Relaxed crystal structures

LuCd2TaO6 (P21/c), relaxed in HSE06:
{"group": "P2_1/n", "cell": {"a": 5.524, "b": 5.672, "c": 8.028, "beta": 90.32}, "sites": [["Cd", "4e", 0.9925, 0.0431, 0.2491], ["Lu", "2c", 0, 0.5, 0], ["Ta", "2b", 0.5, 0, 0], ["O", "4e", 0.1112, 0.4438, 0.2648], ["O", "4e", 0.6705, 0.2954, 0.0649], ["O", "4e", 0.7978, 0.8226, 0.0551]]}

AgTaO3 (Pnma), relaxed in HSE06:
{"group": "Pbnm", "cell": {"a": 5.533, "b": 5.591, "c": 7.862}, "sites": [["Ag", "4c", 0.9987, 0.0053, 0.25], ["Ta", "4b", 0.5, 0, 0], ["O", "4c", 0.052, 0.4941, 0.25], ["O", "8d", 0.7263, 0.2731, 0.0262]]}

Lu2TaO5(OH) (Pc), relaxed in HSE06:
{"group": "Pc", "cell": {"a": 8.038, "b": 5.561, "c": 5.326, "beta": 105.49}, "sites": [["Lu", "2a", 0.325, 0.1976, 0.43], ["Lu", "2a", 0.6707, 0.7924, 0.6074], ["Ta", "2a", -0.0208, 0.3234, 0.7974], ["O", "2a", 0.0925, 0.6216, 0.6687], ["O", "2a", 0.8132, 0.4377, 0.4576], ["O", "2a", 0.1644, 0.856, 0.2384], ["O", "2a", 0.8309, 0.0792, 0.8405], ["O", "2a", 0.4961, 0.9778, 0.2732], ["O", "2a", 0.4281, 0.4372, 0.1051], ["H", "2a", 0.3543, 0.3471, -0.0383]]}

Lu2TaO5(OH) (Pc), relaxed in HSE06:
{"group": "Pc", "cell": {"a": 8.145, "b": 5.62, "c": 5.324, "beta": 108.67}, "sites": [["Lu", "2a", 0.325, 0.2033, 0.43], ["Lu", "2a", 0.671, 0.7973, 0.5417], ["Ta", "2a", -0.0167, 0.3232, 0.7436], ["O", "2a", 0.1074, 0.6097, 0.6211], ["O", "2a", 0.8274, 0.4262, 0.383], ["O", "2a", 0.1592, 0.8752, 0.2055], ["O", "2a", 0.822, 0.0978, 0.7772], ["O", "2a", 0.4918, 0.0511, 0.2294], ["O", "2a", 0.4406, 0.5656, 0.3281], ["H", "2a", 0.3649, 0.6573, 0.3991]]}

Lu3TaO4N2 (P21), relaxed in HSE06:
{"group": "P2_1", "cell": {"a": 5.485, "b": 5.771, "c": 7.965, "beta": 89.58}, "sites": [["Lu", "2a", 0.721, 0.06, -0.0054], ["Lu", "2a", 0.7696, 0.9392, 0.5059], ["Lu", "2a", 0.7537, 0.4995, 0.753], ["Ta", "2a", 0.2708, 0.0088, 0.7565], ["O", "2a", 0.8972, 0.4296, 0.0163], ["O", "2a", 0.6191, 0.5578, 0.489], ["O", "2a", 0.0589, 0.7091, 0.6596], ["O", "2a", 0.9453, 0.178, 0.6831], ["N", "2a", 0.4194, 0.2943, 0.8242], ["N", "2a", 0.5405, 0.815, 0.8123]]}

Lu3TaO4N2 (P21/c), relaxed in HSE06:
{"group": "P2_1/n", "cell": {"a": 5.474, "b": 5.786, "c": 7.941, "beta": 88.35}, "sites": [["Lu", "4e", 0.9764, 0.06, 0.2344], ["Lu", "2c", 0, 0.5, 0], ["Ta", "2b", 0.5, 0, 0], ["O", "4e", 0.1396, 0.4362, 0.2623], ["O", "4e", 0.6778, 0.2914, 0.0822], ["N", "4e", 0.7947, 0.8194, 0.0601]]}

Lu3TaO4N2 (P1), relaxed in HSE06:
{"group": "P1", "cell": {"a": 6.534, "b": 6.405, "c": 6.496, "alpha": 92.14, "beta": 91.67, "gamma": 91.44}, "sites": [["Lu", "1a", 0.251, 0.439, 0.949], ["Lu", "1a", 0.9411, 0.2554, 0.4456], ["Lu", "1a", 0.4301, 0.9504, 0.2588], ["Lu", "1a", 0.7475, 0.5772, 0.0785], ["Lu", "1a", 0.0561, 0.7607, 0.5729], ["Lu", "1a", 0.5669, 0.0736, 0.7684], ["Ta", "1a", 0.4745, 0.5078, 0.4974], ["Ta", "1a", 0.9789, 1.0063, 0.9966], ["N", "1a", 0.4305, 0.5851, 0.2161], ["N", "1a", 0.2057, 0.4374, 0.5884], ["N", "1a", 0.7053, 0.929, 0.0633], ["N", "1a", 0.9122, 0.0534, 0.7145], ["O", "1a", 0.5792, 0.2116, 0.4477], ["O", "1a", 0.574, 0.4308, 0.8172], ["O", "1a", 0.8042, 0.5761, 0.434], ["O", "1a", 0.4263, 0.8131, 0.5845], ["O", "1a", 0.3041, 0.0995, 0.9783], ["O", "1a", 0.9683, 0.3129, 0.104], ["O", "1a", 0.0955, 0.9685, 0.3146], ["O", "1a", 0.0464, 0.7095, 0.9255]]}

Lu3TaO4N2 (P1), relaxed in HSE06:
{"group": "P1", "cell": {"a": 5.892, "b": 5.79, "c": 5.895, "alpha": 56.96, "beta": 55.94, "gamma": 57.4}, "sites": [["Ta", "1a", 0.155, 0.168, 0.142], ["Lu", "1a", 0.3781, 0.3626, 0.386], ["Lu", "1a", 0.6573, 0.6506, 0.664], ["Lu", "1a", 0.8681, 0.8722, 0.8815], ["O", "1a", 0.5443, 0.9611, 0.2812], ["O", "1a", 0.2682, 0.5302, 0.9796], ["O", "1a", 0.9787, 0.2649, 0.5362], ["N", "1a", 0.445, 0.0468, 0.8089], ["N", "1a", 0.8174, 0.4191, 0.0492], ["O", "1a", 0.0626, 0.7982, 0.4389]]}

Hf3TaON5 (P1), relaxed in HSE06:
{"group": "P1", "cell": {"a": 6.295, "b": 6.33, "c": 6.279, "alpha": 91.36, "beta": 91.9, "gamma": 91.85}, "sites": [["Hf", "1a", 0.25, 0.435, 0.94], ["Hf", "1a", 0.9401, 0.2618, 0.4285], ["Hf", "1a", 0.4428, 0.955, 0.2488], ["Hf", "1a", 0.7634, 0.5758, 0.0639], ["Hf", "1a", 0.069, 0.7507, 0.572], ["Hf", "1a", 0.5667, 0.0619, 0.7512], ["Ta", "1a", 0.4975, 0.5123, 0.4791], ["Ta", "1a", 0.998, 0.0054, 0.9807], ["N", "1a", 0.432, 0.5928, 0.1888], ["N", "1a", 0.1983, 0.43, 0.5887], ["N", "1a", 0.7011, 0.9163, 0.0494], ["N", "1a", 0.9117, 0.0441, 0.6872], ["N", "1a", 0.5878, 0.2012, 0.4352], ["O", "1a", 0.5822, 0.4206, 0.8199], ["N", "1a", 0.8159, 0.58, 0.4161], ["N", "1a", 0.4223, 0.8121, 0.5781], ["N", "1a", 0.3185, 0.1031, 0.9691], ["N", "1a", 0.9704, 0.3161, 0.0963], ["O", "1a", 0.1051, 0.9694, 0.3174], ["N", "1a", 0.0461, 0.6979, 0.9088]]}

Lu5Ta3O6N6 (P1), relaxed in HSE06:
{"group": "P1", "cell": {"a": 6.383, "b": 6.429, "c": 6.466, "alpha": 91.94, "beta": 91.25, "gamma": 91.79}, "sites": [["Ta", "1a", 0.251, 0.439, 0.93], ["Lu", "1a", 0.9301, 0.2537, 0.4417], ["Lu", "1a", 0.4225, 0.9521, 0.252], ["Lu", "1a", 0.7491, 0.5778, 0.0751], ["Lu", "1a", 0.05, 0.7619, 0.5749], ["Lu", "1a", 0.5539, 0.0629, 0.7518], ["Ta", "1a", 0.4823, 0.4851, 0.522], ["Ta", "1a", 0.0082, 0.9958, 0.015], ["O", "1a", 0.4046, 0.5741, 0.1884], ["N", "1a", 0.1865, 0.4375, 0.6143], ["N", "1a", 0.5687, 0.2129, 0.4351], ["N", "1a", 0.5493, 0.4497, 0.8141], ["O", "1a", 0.7838, 0.5869, 0.4259], ["O", "1a", 0.4107, 0.8107, 0.559], ["N", "1a", 0.2879, 0.1318, 0.9596], ["O", "1a", 0.9624, 0.3243, 0.0912], ["N", "1a", 0.0724, 0.9698, 0.3043], ["O", "1a", 0.6873, 0.9175, 0.0388], ["N", "1a", 0.0623, 0.7065, 0.9296], ["O", "1a", 0.8957, 0.0463, 0.7069]]}
